Relaxed structures from a DFT study of an adlayer of N(CH3)2 on Si-terminated NiSi2(111)

They can include metastable forms and reference structures, such as a clean host or a free molecule. Learned potentials proposed many of the starting structures, and made any amorphous part.

A slab (C14H42N7Ni36Si72), relaxed in rev-vdW-DF2 with the first 54 atoms held:
171
Lattice="11.5344 0 0 -5.7672 9.9891 0 0 0 27.5" pbc="T T F"
Si 0 2.22 6
Si 3.845 2.22 6
Si 7.69 2.22 6
Si -1.922 5.55 6
Si 1.922 5.55 6
Si 5.767 5.55 6
Si -3.845 8.879 6
Si 0 8.879 6
Si 3.845 8.879 6
Ni 1.922 1.11 6.785
Ni 5.767 1.11 6.785
Ni 9.612 1.11 6.785
Ni 0 4.44 6.785
Ni 3.845 4.44 6.785
Ni 7.69 4.44 6.785
Ni -1.922 7.769 6.785
Ni 1.922 7.769 6.785
Ni 5.767 7.769 6.785
Si 0 0 7.57
Si 3.845 0 7.57
Si 7.69 0 7.57
Si -1.922 3.33 7.57
Si 1.922 3.33 7.57
Si 5.767 3.33 7.57
Si -3.845 6.659 7.57
Si 0 6.659 7.57
Si 3.845 6.659 7.57
Si 1.922 1.11 9.139
Si 5.767 1.11 9.139
Si 9.612 1.11 9.139
Si 0 4.44 9.139
Si 3.845 4.44 9.139
Si 7.69 4.44 9.139
Si -1.922 7.769 9.139
Si 1.922 7.769 9.139
Si 5.767 7.769 9.139
Ni 0 0 9.924
Ni 3.845 0 9.924
Ni 7.69 0 9.924
Ni -1.922 3.33 9.924
Ni 1.922 3.33 9.924
Ni 5.767 3.33 9.924
Ni -3.845 6.659 9.924
Ni 0 6.659 9.924
Ni 3.845 6.659 9.924
Si 0 2.22 10.709
Si 3.845 2.22 10.709
Si 7.69 2.22 10.709
Si -1.922 5.55 10.709
Si 1.922 5.55 10.709
Si 5.767 5.55 10.709
Si -3.845 8.879 10.709
Si 0 8.879 10.709
Si 3.845 8.879 10.709
Si -1.91 3.328 12.295
Si 1.949 3.325 12.293
Si 5.803 3.296 12.296
Si -3.824 6.645 12.287
Si 3.881 6.646 12.298
Si 0.039 6.665 12.298
Si -1.899 9.972 12.296
Si 1.95 9.974 12.3
Si 5.765 9.985 12.296
Ni 0.007 2.225 13.021
Ni 3.875 2.198 13.029
Ni 7.724 2.189 13.049
Ni 1.963 5.547 13.034
Ni 5.809 5.513 13.033
Ni -1.894 5.56 13.033
Ni -3.846 8.863 13.022
Ni 3.857 8.863 13.046
Ni 0.034 8.884 13.055
Si 1.936 1.1 13.795
Si 0.027 4.452 13.841
Si 5.768 7.736 13.847
Si -1.901 7.788 13.846
Si 5.8 1.113 13.921
Si 9.636 1.087 13.901
Si 3.884 4.422 13.854
Si 7.738 4.407 13.87
Si 1.941 7.763 13.91
Si -0.007 2.244 15.446
Si -3.895 8.895 15.441
Si 3.893 2.167 15.47
Si 5.836 5.436 15.474
Si -1.826 5.593 15.463
Si 2.023 5.578 15.48
Si 0.034 8.912 15.549
Si 7.776 2.19 15.563
Si 3.857 8.836 15.561
Ni 1.908 1.108 16.033
Ni 3.924 4.387 16.116
Ni 7.833 4.391 16.141
Ni 0.062 4.5 16.103
Ni 5.752 7.667 16.108
Ni -1.929 7.863 16.108
Ni 5.809 1.146 16.209
Ni 9.701 1.06 16.183
Ni 1.931 7.75 16.193
Si 1.942 3.326 16.696
Si -3.788 6.645 16.684
Si 7.701 0.014 17.053
Si 3.801 0.055 17.096
Si -1.726 3.318 17.131
Si -0.027 6.739 17.088
Si -5.709 9.895 17.055
Si 5.874 3.337 17.198
Si 3.901 6.598 17.158
H 3.505 2.531 18.631
H 1.84 5.309 18.605
H 7.734 5.018 18.715
H 6.57 7.507 18.707
N 7.728 0.03 18.783
N 3.544 0.436 18.815
H 1.904 1.797 18.776
H 0.533 3.992 18.839
N -0.414 6.822 18.809
H -2.521 6.995 18.844
H -3.556 8.553 18.815
N -5.415 9.555 18.762
N -1.43 3.271 18.884
N 6.082 3.725 18.928
H 6.175 5.836 18.91
N 3.675 6.3 18.899
H 5.848 0.867 19.041
H 3.199 4.231 18.977
H 3.842 9.115 18.959
C 2.946 1.721 19.122
H -1.926 5.362 19.122
C 6.769 4.974 19.229
C 2.761 5.212 19.198
C -4.588 8.434 19.153
H 8.136 2.684 19.319
C -1.714 6.417 19.322
H 1.498 7.417 19.388
H -0.6 1.247 19.516
C 6.7 0.537 19.638
C -0.223 3.692 19.569
C 3.015 9.469 19.58
H -1.396 8.74 19.718
C 9.061 2.957 19.838
C 0.55 7.119 19.846
C 0.06 0.45 19.867
H 4.906 7.686 19.906
H 5.006 2.252 19.998
C -1.926 9.649 20.003
C 5.435 3.237 20.136
C 4.31 6.798 20.108
H 2.967 1.907 20.207
H 0.193 2.886 20.197
H -0.431 4.537 20.25
H -4.595 8.316 20.25
H 2.636 8.646 20.202
H 9.15 0.242 20.281
H 0.968 0.893 20.305
H 7.078 1.367 20.256
H 6.949 5.061 20.314
H 2.482 5.232 20.263
H 0.617 9.744 20.344
H -1.765 6.592 20.409
H 9.366 2.131 20.507
H 8.857 3.825 20.496
H 4.637 3.911 20.494
H 0.724 6.252 20.508
H 0.197 7.936 20.499
H 4.959 6.047 20.587
H -2.834 9.371 20.563
H 4.472 0.232 20.704
H 5.326 9.889 20.685
H 6.182 3.165 20.95
H 3.541 7.066 20.855

A slab (C14H42N7Ni36Si72), relaxed in rev-vdW-DF2 with the first 54 atoms held:
171
Lattice="11.5344 0 0 -5.7672 9.9891 0 0 0 27.5" pbc="T T F"
Si 0 2.22 6
Si 3.845 2.22 6
Si 7.69 2.22 6
Si -1.922 5.55 6
Si 1.922 5.55 6
Si 5.767 5.55 6
Si -3.845 8.879 6
Si 0 8.879 6
Si 3.845 8.879 6
Ni 1.922 1.11 6.785
Ni 5.767 1.11 6.785
Ni 9.612 1.11 6.785
Ni 0 4.44 6.785
Ni 3.845 4.44 6.785
Ni 7.69 4.44 6.785
Ni -1.922 7.769 6.785
Ni 1.922 7.769 6.785
Ni 5.767 7.769 6.785
Si 0 0 7.57
Si 3.845 0 7.57
Si 7.69 0 7.57
Si -1.922 3.33 7.57
Si 1.922 3.33 7.57
Si 5.767 3.33 7.57
Si -3.845 6.659 7.57
Si 0 6.659 7.57
Si 3.845 6.659 7.57
Si 1.922 1.11 9.139
Si 5.767 1.11 9.139
Si 9.612 1.11 9.139
Si 0 4.44 9.139
Si 3.845 4.44 9.139
Si 7.69 4.44 9.139
Si -1.922 7.769 9.139
Si 1.922 7.769 9.139
Si 5.767 7.769 9.139
Ni 0 0 9.924
Ni 3.845 0 9.924
Ni 7.69 0 9.924
Ni -1.922 3.33 9.924
Ni 1.922 3.33 9.924
Ni 5.767 3.33 9.924
Ni -3.845 6.659 9.924
Ni 0 6.659 9.924
Ni 3.845 6.659 9.924
Si 0 2.22 10.709
Si 3.845 2.22 10.709
Si 7.69 2.22 10.709
Si -1.922 5.55 10.709
Si 1.922 5.55 10.709
Si 5.767 5.55 10.709
Si -3.845 8.879 10.709
Si 0 8.879 10.709
Si 3.845 8.879 10.709
Si -1.902 3.319 12.297
Si 1.954 3.315 12.292
Si 5.803 3.294 12.3
Si -3.821 6.65 12.287
Si 0.044 6.664 12.294
Si 3.887 6.654 12.293
Si -1.906 9.967 12.299
Si 1.946 9.973 12.301
Si 5.767 9.979 12.296
Ni 0.018 2.211 13.027
Ni 3.872 2.189 13.035
Ni 1.973 5.546 13.022
Ni 5.811 5.522 13.032
Ni -1.887 5.561 13.022
Ni -3.85 8.863 13.033
Ni 0.029 8.878 13.043
Ni 7.729 2.187 13.056
Ni 3.854 8.868 13.052
Si 0.034 4.438 13.795
Si 3.891 4.414 13.841
Si 7.741 4.413 13.844
Si -1.902 7.79 13.848
Si 1.938 1.088 13.853
Si 5.801 1.095 13.906
Si 9.65 1.081 13.921
Si 5.765 7.744 13.874
Si 1.939 7.763 13.904
Si 2.028 5.546 15.442
Si -1.803 5.587 15.442
Si 3.901 2.122 15.486
Si 0.01 2.208 15.467
Si 5.837 5.448 15.46
Si -3.899 8.877 15.477
Si 7.785 2.172 15.552
Si 3.857 8.819 15.57
Si 0.039 8.886 15.554
Ni 0.088 4.457 16.03
Ni 1.92 1.071 16.114
Ni 3.949 4.36 16.105
Ni 7.857 4.399 16.104
Ni 5.736 7.671 16.146
Ni -1.921 7.835 16.11
Ni 5.831 1.107 16.187
Ni 9.708 1.056 16.211
Ni 1.919 7.717 16.186
Si 1.988 3.32 16.694
Si -3.806 6.617 16.687
Si -1.774 3.345 17.094
Si 5.924 3.31 17.079
Si 3.811 6.498 17.137
Si -0.029 6.661 17.059
Si 2.01 9.969 17.054
Si 5.802 9.893 17.198
Si -1.926 9.975 17.155
H 0.52 2.365 18.626
H 3.774 2.425 18.603
H -2.465 7.215 18.709
H 6.343 7.446 18.718
N -1.314 3.378 18.812
N 6.193 3.599 18.799
H 0.684 4.119 18.772
H 3.204 4.21 18.843
H -2.269 5.472 18.822
N -0.469 6.576 18.768
N 2.014 9.951 18.785
N 3.702 0.338 18.894
H 7.41 5.331 18.87
N 3.626 6.259 18.891
H -3.708 8.395 18.911
N -5.495 9.521 18.929
H 9.45 1.168 19.036
H 2.157 1.794 18.965
H 0.294 8.769 18.968
C 0.098 3.253 19.117
H 5.688 5.644 19.07
C 3.223 1.677 19.192
C -1.854 6.426 19.158
C -4.751 8.307 19.231
C 6.484 4.93 19.311
H 4.128 8.249 19.331
H 5.78 1.638 19.372
H 1.464 6.55 19.522
C 8.746 0.586 19.635
C 3.381 5.004 19.574
C 1.023 9.299 19.587
H 8.349 3.514 19.72
C 5.991 2.608 19.833
C 3.897 7.312 19.848
C 0.442 6.382 19.873
H -1.476 8.571 19.904
H -0.466 1.203 19.996
C 9.403 3.511 20.002
C 0.178 0.343 20.134
C -1.945 9.533 20.105
H 6.276 0.04 20.229
H 0.25 3.142 20.203
H 4.235 4.725 20.216
H 2.504 5.071 20.24
H 3.518 9.825 20.235
H 3.375 1.907 20.257
H 0.367 5.374 20.311
H -1.954 6.493 20.255
H 6.771 8.109 20.316
H 1.51 8.589 20.269
H 8.237 1.241 20.359
H 6.612 4.896 20.405
H 1.162 0.703 20.482
H 6.882 2.51 20.477
H 5.157 2.879 20.506
H 4.755 7.044 20.497
H 3.037 7.466 20.526
H -1.913 4.434 20.563
H -2.918 9.35 20.589
H 9.578 2.677 20.701
H 0.22 7.093 20.69
H 4.443 0.077 20.846
H 5.518 9.722 20.953

A slab (C16H48N8Ni36Si72), relaxed in rev-vdW-DF2 with the first 54 atoms held:
180
Lattice="11.5344 0 0 -5.7672 9.9891 0 0 0 27.5" pbc="T T F"
Si 0 2.22 6
Si 3.845 2.22 6
Si 7.69 2.22 6
Si -1.922 5.55 6
Si 1.922 5.55 6
Si 5.767 5.55 6
Si -3.845 8.879 6
Si 0 8.879 6
Si 3.845 8.879 6
Ni 1.922 1.11 6.785
Ni 5.767 1.11 6.785
Ni 9.612 1.11 6.785
Ni 0 4.44 6.785
Ni 3.845 4.44 6.785
Ni 7.69 4.44 6.785
Ni -1.922 7.769 6.785
Ni 1.922 7.769 6.785
Ni 5.767 7.769 6.785
Si 0 0 7.57
Si 3.845 0 7.57
Si 7.69 0 7.57
Si -1.922 3.33 7.57
Si 1.922 3.33 7.57
Si 5.767 3.33 7.57
Si -3.845 6.659 7.57
Si 0 6.659 7.57
Si 3.845 6.659 7.57
Si 1.922 1.11 9.139
Si 5.767 1.11 9.139
Si 9.612 1.11 9.139
Si 0 4.44 9.139
Si 3.845 4.44 9.139
Si 7.69 4.44 9.139
Si -1.922 7.769 9.139
Si 1.922 7.769 9.139
Si 5.767 7.769 9.139
Ni 0 0 9.924
Ni 3.845 0 9.924
Ni 7.69 0 9.924
Ni -1.922 3.33 9.924
Ni 1.922 3.33 9.924
Ni 5.767 3.33 9.924
Ni -3.845 6.659 9.924
Ni 0 6.659 9.924
Ni 3.845 6.659 9.924
Si 0 2.22 10.709
Si 3.845 2.22 10.709
Si 7.69 2.22 10.709
Si -1.922 5.55 10.709
Si 1.922 5.55 10.709
Si 5.767 5.55 10.709
Si -3.845 8.879 10.709
Si 0 8.879 10.709
Si 3.845 8.879 10.709
Si -1.891 3.319 12.292
Si 1.948 3.315 12.299
Si 5.769 3.336 12.298
Si -3.819 6.653 12.294
Si 0.044 6.665 12.297
Si 3.856 6.659 12.294
Si -5.735 9.957 12.302
Si -1.895 9.962 12.306
Si 1.943 9.976 12.306
Ni 0.033 2.194 13.025
Ni 3.861 2.194 13.038
Ni 7.696 2.225 13.006
Ni 1.952 5.538 13.036
Ni -1.87 5.55 13.006
Ni 5.769 5.574 13.034
Ni 3.873 8.858 13.039
Ni -3.812 8.847 13.055
Ni 0.031 8.872 13.061
Si 1.95 1.071 13.849
Si 9.617 1.086 13.807
Si 0.044 4.423 13.847
Si 3.867 4.422 13.838
Si 7.713 4.461 13.76
Si 5.789 1.102 13.878
Si -1.887 7.756 13.89
Si 1.963 7.753 13.89
Si 5.789 7.786 13.959
Si 0.047 2.107 15.445
Si 7.662 2.265 15.412
Si -1.825 5.575 15.418
Si 3.844 2.171 15.518
Si 1.992 5.517 15.535
Si 5.79 5.595 15.479
Si -3.75 8.786 15.57
Si 0.093 8.859 15.563
Si 3.874 8.873 15.557
Ni 9.575 1.11 16.048
Ni 7.738 4.547 15.98
Ni 1.94 1.001 16.098
Ni 0.082 4.362 16.118
Ni 3.901 4.376 16.083
Ni 5.815 1.134 16.151
Ni -1.804 7.702 16.164
Ni 1.984 7.733 16.154
Ni 5.818 7.806 16.272
Si -1.898 3.342 16.569
Si 1.866 3.19 17.047
Si 5.896 3.427 17.025
Si 3.976 6.536 17.034
Si -1.786 9.939 16.978
Si 7.649 0.063 17.134
Si 0.124 6.516 17.106
Si 11.464 0.074 17.186
Si 7.665 6.641 17.214
H -2.073 5.071 18.228
H 7.835 1.936 18.313
H 4.145 2.085 18.321
H 8.529 3.532 18.329
H 4.095 3.842 18.533
H -0.717 2.669 18.586
H 2.419 7.772 18.627
H 3.89 8.775 18.623
H 9.422 1.58 18.747
N 6.454 3.428 18.727
H -3.756 8.792 18.671
N -1.902 9.774 18.714
N 2.24 2.898 18.751
C 7.769 2.899 18.823
N 4.161 6.208 18.755
N -0.282 0.609 18.892
C 3.676 2.895 18.89
H 2.418 5.106 18.945
N 0.317 6.391 18.863
N 2.069 9.81 18.897
H 1.931 0.535 19.011
H 0.164 4.328 19.015
N -3.621 6.335 18.971
H 5.713 7.549 18.959
C 10.425 1.783 19.103
C -2.419 5.562 19.144
H 0.335 8.462 19.098
C 2.9 8.643 19.077
H 5.53 0.89 19.246
C -3.251 9.619 19.19
H -1.648 6.254 19.442
C 3.115 5.662 19.567
C 5.105 6.89 19.585
C 4.721 0.34 19.728
C 0.249 5.198 19.668
C 0.199 7.558 19.693
H 3.935 2.777 19.941
H 8.086 2.795 19.864
H -2.547 4.806 19.94
C 6.049 3.889 20.042
H 5.147 4.48 20.013
C 1.662 2.708 20.071
H 0.582 2.751 20.088
H 5.751 6.175 20.086
H 2.573 6.449 20.114
H 3.034 8.455 20.148
H 6.193 9.007 20.067
C 7.624 0.418 20.209
H 6.93 1.252 20.218
H -1.17 2.025 20.179
H -0.791 7.606 20.191
C 5.636 9.926 20.167
H 3.515 4.987 20.345
H 1.132 5.106 20.305
C -3.721 6.96 20.293
H -3.23 9.405 20.265
H 4.173 1.028 20.387
H -0.593 5.2 20.377
H 4.61 7.476 20.377
H 7.023 7.687 20.419
H -0.631 9.556 20.388
H 1.975 1.738 20.488
H 6.849 4.498 20.487
H 0.953 7.538 20.503
H 8.575 0.772 20.65
H -2.768 7.449 20.561
H 4.66 9.675 20.618
H 5.877 3.033 20.73
H 2.041 3.476 20.771
H 0.401 0.577 20.893
H 1.454 9.642 20.897
H 7.657 6.168 21.052

A slab (C16H48N8Ni36Si72), relaxed in rev-vdW-DF2 with the first 54 atoms held:
180
Lattice="11.5344 0 0 -5.7672 9.9891 0 0 0 27.5" pbc="T T F"
Si 0 2.22 6
Si 3.845 2.22 6
Si 7.69 2.22 6
Si -1.922 5.55 6
Si 1.922 5.55 6
Si 5.767 5.55 6
Si -3.845 8.879 6
Si 0 8.879 6
Si 3.845 8.879 6
Ni 1.922 1.11 6.785
Ni 5.767 1.11 6.785
Ni 9.612 1.11 6.785
Ni 0 4.44 6.785
Ni 3.845 4.44 6.785
Ni 7.69 4.44 6.785
Ni -1.922 7.769 6.785
Ni 1.922 7.769 6.785
Ni 5.767 7.769 6.785
Si 0 0 7.57
Si 3.845 0 7.57
Si 7.69 0 7.57
Si -1.922 3.33 7.57
Si 1.922 3.33 7.57
Si 5.767 3.33 7.57
Si -3.845 6.659 7.57
Si 0 6.659 7.57
Si 3.845 6.659 7.57
Si 1.922 1.11 9.139
Si 5.767 1.11 9.139
Si 9.612 1.11 9.139
Si 0 4.44 9.139
Si 3.845 4.44 9.139
Si 7.69 4.44 9.139
Si -1.922 7.769 9.139
Si 1.922 7.769 9.139
Si 5.767 7.769 9.139
Ni 0 0 9.924
Ni 3.845 0 9.924
Ni 7.69 0 9.924
Ni -1.922 3.33 9.924
Ni 1.922 3.33 9.924
Ni 5.767 3.33 9.924
Ni -3.845 6.659 9.924
Ni 0 6.659 9.924
Ni 3.845 6.659 9.924
Si 0 2.22 10.709
Si 3.845 2.22 10.709
Si 7.69 2.22 10.709
Si -1.922 5.55 10.709
Si 1.922 5.55 10.709
Si 5.767 5.55 10.709
Si -3.845 8.879 10.709
Si 0 8.879 10.709
Si 3.845 8.879 10.709
Si -1.897 3.32 12.283
Si 1.964 3.339 12.294
Si 5.798 3.301 12.296
Si 3.865 6.633 12.299
Si 0.013 6.659 12.289
Si 7.686 6.651 12.293
Si 1.959 9.938 12.293
Si -5.733 9.968 12.312
Si -1.888 9.975 12.306
Ni 0.043 2.238 13.024
Ni 3.878 2.216 13.041
Ni 7.732 2.167 13.016
Ni -1.93 5.546 13.012
Ni 5.772 5.512 13.037
Ni 1.937 5.559 13.038
Ni -3.803 8.861 13.043
Ni 0.034 8.865 13.049
Ni 3.879 8.831 13.057
Si 1.953 1.093 13.825
Si 5.792 1.088 13.835
Si 9.666 1.071 13.788
Si 7.69 4.406 13.801
Si 0.018 4.469 13.829
Si 3.836 4.441 13.897
Si 5.812 7.721 13.863
Si -1.88 7.756 13.897
Si 1.949 7.759 13.951
Si 7.795 2.079 15.418
Si 0.099 2.246 15.428
Si -1.959 5.552 15.387
Si 3.895 2.196 15.509
Si 1.911 5.592 15.512
Si -3.771 8.816 15.547
Si 0.051 8.845 15.531
Si 5.757 5.432 15.569
Si 3.966 8.777 15.555
Ni 9.812 1.016 16.026
Ni 7.66 4.265 16.037
Ni 1.983 1.073 16.075
Ni 5.819 1.103 16.087
Ni -0.038 4.564 16.079
Ni 5.889 7.632 16.118
Ni 3.786 4.425 16.173
Ni -1.829 7.729 16.193
Ni 1.954 7.766 16.271
Si -1.875 3.324 16.669
Si 7.788 0.003 16.884
Si 1.845 3.348 16.882
Si -3.696 6.408 16.951
Si -1.867 9.946 16.996
Si 5.636 3.268 17.143
Si 3.864 6.684 17.103
Si -5.564 9.86 17.1
Si 0.092 6.712 17.478
H 9.518 1.738 18.537
H 7.944 2.539 18.492
N 1.216 3.476 18.51
N 7.887 0.445 18.561
H 0.155 1.679 18.577
N -3.321 6.054 18.617
N 3.844 0.252 18.718
H -0.846 3.107 18.728
H 2.134 1.457 18.784
H 3.65 2.352 18.762
H -1.186 4.826 18.785
N 4.139 6.872 18.824
H -3.207 8.106 18.834
H 3.915 9.513 18.772
C 8.497 1.698 18.922
N 5.465 3.21 18.921
H 7.134 4.282 18.902
H 6.048 5.998 18.894
H 6.045 7.748 18.942
N -5.557 9.694 18.888
C 0.138 2.683 18.999
H 2.869 4.553 18.996
C 3.158 1.456 19.145
H 6.169 1.281 19.152
H 1.475 8.619 19.195
H 4.469 4.985 19.32
N -0.032 6.467 19.326
C 5.515 6.86 19.281
H -0.803 8.622 19.349
H 8.79 4.164 19.445
C 7.938 4.847 19.365
C -3.101 7.205 19.447
C 1.991 4.156 19.499
H 2.188 6.784 19.489
C 4.693 9.663 19.514
C 1.812 9.557 19.64
C -0.807 5.304 19.688
H -3.616 9.632 19.686
C 5.915 2.139 19.76
C 4.938 4.173 19.85
C -1.34 9.466 19.778
H 1.463 4.995 19.943
C 3.192 6.817 19.903
H -2.099 7.216 19.861
H 8.539 1.819 20.014
C -4.636 9.746 20.001
H 10.285 0.602 20.089
H 0.177 2.604 20.097
H 3.142 1.503 20.243
H 2.296 3.473 20.311
H -0.218 4.596 20.286
H -1.64 5.582 20.343
H -3.816 7.24 20.284
H 4.667 8.85 20.254
H 2.674 9.356 20.287
H 1.037 9.959 20.304
H 5.107 0.063 20.399
H 6.759 2.462 20.396
H 7.647 5.112 20.396
H 5.538 6.804 20.381
H 5.111 1.887 20.467
H 4.207 3.68 20.51
H 5.732 4.553 20.515
H 3.34 5.931 20.547
H -2.1 9.084 20.482
H 1.01 0.698 20.57
C 0.277 7.039 20.648
H 3.289 7.681 20.576
H 0.859 7.95 20.657
H -4.884 8.929 20.703
H -0.665 7.243 21.195
H 0.822 6.29 21.258

A slab (C16H48N8Ni36Si72), relaxed in rev-vdW-DF2 with the first 54 atoms held:
180
Lattice="11.5344 0 0 -5.7672 9.9891 0 0 0 27.5" pbc="T T F"
Si 0 2.22 6
Si 3.845 2.22 6
Si 7.69 2.22 6
Si -1.922 5.55 6
Si 1.922 5.55 6
Si 5.767 5.55 6
Si -3.845 8.879 6
Si 0 8.879 6
Si 3.845 8.879 6
Ni 1.922 1.11 6.785
Ni 5.767 1.11 6.785
Ni 9.612 1.11 6.785
Ni 0 4.44 6.785
Ni 3.845 4.44 6.785
Ni 7.69 4.44 6.785
Ni -1.922 7.769 6.785
Ni 1.922 7.769 6.785
Ni 5.767 7.769 6.785
Si 0 0 7.57
Si 3.845 0 7.57
Si 7.69 0 7.57
Si -1.922 3.33 7.57
Si 1.922 3.33 7.57
Si 5.767 3.33 7.57
Si -3.845 6.659 7.57
Si 0 6.659 7.57
Si 3.845 6.659 7.57
Si 1.922 1.11 9.139
Si 5.767 1.11 9.139
Si 9.612 1.11 9.139
Si 0 4.44 9.139
Si 3.845 4.44 9.139
Si 7.69 4.44 9.139
Si -1.922 7.769 9.139
Si 1.922 7.769 9.139
Si 5.767 7.769 9.139
Ni 0 0 9.924
Ni 3.845 0 9.924
Ni 7.69 0 9.924
Ni -1.922 3.33 9.924
Ni 1.922 3.33 9.924
Ni 5.767 3.33 9.924
Ni -3.845 6.659 9.924
Ni 0 6.659 9.924
Ni 3.845 6.659 9.924
Si 0 2.22 10.709
Si 3.845 2.22 10.709
Si 7.69 2.22 10.709
Si -1.922 5.55 10.709
Si 1.922 5.55 10.709
Si 5.767 5.55 10.709
Si -3.845 8.879 10.709
Si 0 8.879 10.709
Si 3.845 8.879 10.709
Si 7.711 0.006 12.288
Si -1.897 3.327 12.29
Si 1.931 3.318 12.297
Si 5.786 3.307 12.279
Si -3.805 6.635 12.309
Si 0.023 6.642 12.294
Si 3.848 6.654 12.302
Si -5.733 9.986 12.302
Si -1.884 9.95 12.295
Ni 3.87 2.174 12.997
Ni 7.708 2.228 13.04
Ni 5.785 5.518 13.01
Ni 0.049 8.858 13.026
Ni 3.857 8.898 13.032
Ni 0.013 2.213 13.05
Ni -1.876 5.529 13.058
Ni 1.922 5.54 13.064
Ni -3.801 8.858 13.054
Si 1.938 1.113 13.837
Si 5.797 1.078 13.84
Si 3.854 4.396 13.772
Si 5.779 7.752 13.752
Si 9.624 1.134 13.887
Si 7.743 4.453 13.897
Si -1.853 7.738 13.87
Si 1.944 7.758 13.912
Si 0.005 4.418 13.996
Si 3.852 2.124 15.418
Si 5.769 5.533 15.403
Si 0.024 2.221 15.529
Si 7.727 2.265 15.464
Si 1.927 5.494 15.511
Si -3.724 8.839 15.509
Si 0.107 8.85 15.535
Si 3.852 8.935 15.455
Si -1.834 5.531 15.629
Ni 3.825 4.318 16.003
Ni 5.778 7.747 15.98
Ni 1.955 1.075 16.091
Ni 5.831 1.073 16.094
Ni -1.79 7.76 16.119
Ni 9.572 1.198 16.161
Ni 7.731 4.512 16.183
Ni 2.022 7.761 16.208
Ni 0.055 4.359 16.331
Si 5.785 3.318 16.656
Si -5.736 9.945 16.716
Si 3.875 6.509 16.867
Si 3.931 0.045 17.051
Si -3.896 6.853 17.063
Si 7.699 0.02 17.203
Si 0.245 6.557 17.168
Si 2.019 3.317 17.309
Si 9.502 3.408 17.418
N 5.379 9.889 18.386
H 5.621 4.473 18.494
N 4.109 5.954 18.521
H 6.178 6.115 18.541
H 3.586 8.783 18.535
H 7.28 2.487 18.625
H 4.46 3.161 18.557
H -1.901 6.024 18.567
H 5.083 7.865 18.568
H -0.055 1.932 18.701
H 7.533 4.822 18.685
H -1.583 7.772 18.68
N 3.676 0.151 18.783
H 1.835 1.146 18.797
H 5.748 1.617 18.797
N -3.602 7.24 18.778
H -4.051 9.38 18.802
N 7.491 0.413 18.95
C 5.381 5.469 18.913
N 0.429 6.412 18.908
C 4.631 8.796 18.897
H 0.031 4.376 19.04
C -2.215 6.96 19.045
N 2.431 3.268 19.072
C 2.285 0.232 19.181
C -0.581 1.08 19.156
H 9.886 1.323 19.199
C 6.78 1.673 19.153
N 9.137 3.612 19.208
H 2.578 7.095 19.231
H 0.837 8.4 19.293
C 3.821 3.121 19.44
C 7.991 4.408 19.578
C 3.273 6.357 19.614
H -0.229 9.722 19.618
C 0.12 5.252 19.683
C 0.578 7.493 19.836
H 3.985 2.162 19.934
H 6.284 7.959 19.928
C -1.253 9.885 19.927
H 5.459 5.397 20.004
H 2.694 5.515 20.018
C -4.289 7.478 20.041
H 4.608 8.84 19.997
H 7.243 3.825 20.143
H -2.066 6.839 20.126
H -0.203 0.923 20.186
H 6.761 1.918 20.225
H 4.112 3.9 20.164
H 2.604 8.91 20.199
C 2.201 9.916 20.243
H 2.216 0.224 20.278
H 0.667 3.028 20.252
C 1.743 3.01 20.331
H 8.31 5.214 20.252
H -0.809 5.381 20.255
H 0.912 5.119 20.427
H 3.868 6.799 20.435
H -0.331 7.653 20.427
H -0.894 2.741 20.494
C 9.65 3.176 20.503
H -1.61 9.011 20.493
H 4.5 0.741 20.644
H 7.097 6.553 20.627
H 1.355 7.264 20.585
H 8.745 0.58 20.674
H -3.672 8.145 20.661
H 2.041 2.039 20.752
H 8.961 2.451 20.977
H 1.362 9.899 20.965
H 2.047 3.765 21.083
H -1.842 4.041 21.191
